Relaxed structures from a DFT study of a free-standing (01-11) film of 8 cation layers cut from hexagonal (P-3m1) La2O3; indexed on a 3.9 × 3.9 × 6.1 Å cell, bare

They can include metastable forms, forms that only their symmetry keeps from distorting, and reference structures, such as a clean host or a free molecule. Many lattices were held, and may come from another functional. Learned potentials proposed many of the starting structures, and made any amorphous part.

A film (16 La and 24 O atoms), relaxed in r2SCAN+rVV10:
40
Lattice="3.9274 0 0 1.9637 6.9654 0 0 0 36.5" pbc="T T F"
O 3.927 6.939 7.011
La 3.926 1.081 7.617
O 1.965 3.109 8.038
La 3.926 4.875 8.162
O 1.963 5.994 8.813
O 3.927 1.607 9.895
La 1.964 2.77 10.525
O 3.927 4.658 10.696
La 1.964 6.481 11.097
O 1.964 0.633 11.784
O 1.963 3.378 12.844
La 3.927 4.48 13.551
O 1.964 6.326 13.847
La 1.964 1.226 14.055
O 3.927 2.36 14.715
O 3.928 4.988 15.842
La 1.964 6.125 16.501
O 1.964 1.017 16.75
La 3.928 2.867 17.027
O 1.964 3.989 17.698
O 1.964 6.671 18.802
La 1.964 0.828 19.473
O 3.928 2.679 19.75
La 1.964 4.536 19.999
O 3.928 5.673 20.659
O 1.964 1.335 21.785
La 3.928 2.469 22.445
O 1.965 4.335 22.653
La 3.929 6.181 22.95
O 3.929 0.318 23.656
O 3.928 3.063 24.716
La 1.965 4.18 25.403
O 3.929 6.003 25.804
La 3.929 0.926 25.975
O 1.965 2.089 26.605
O 1.965 4.668 27.687
La 3.929 5.786 28.338
O 3.927 0.587 28.462
La 1.966 2.615 28.883
O 3.929 3.722 29.489
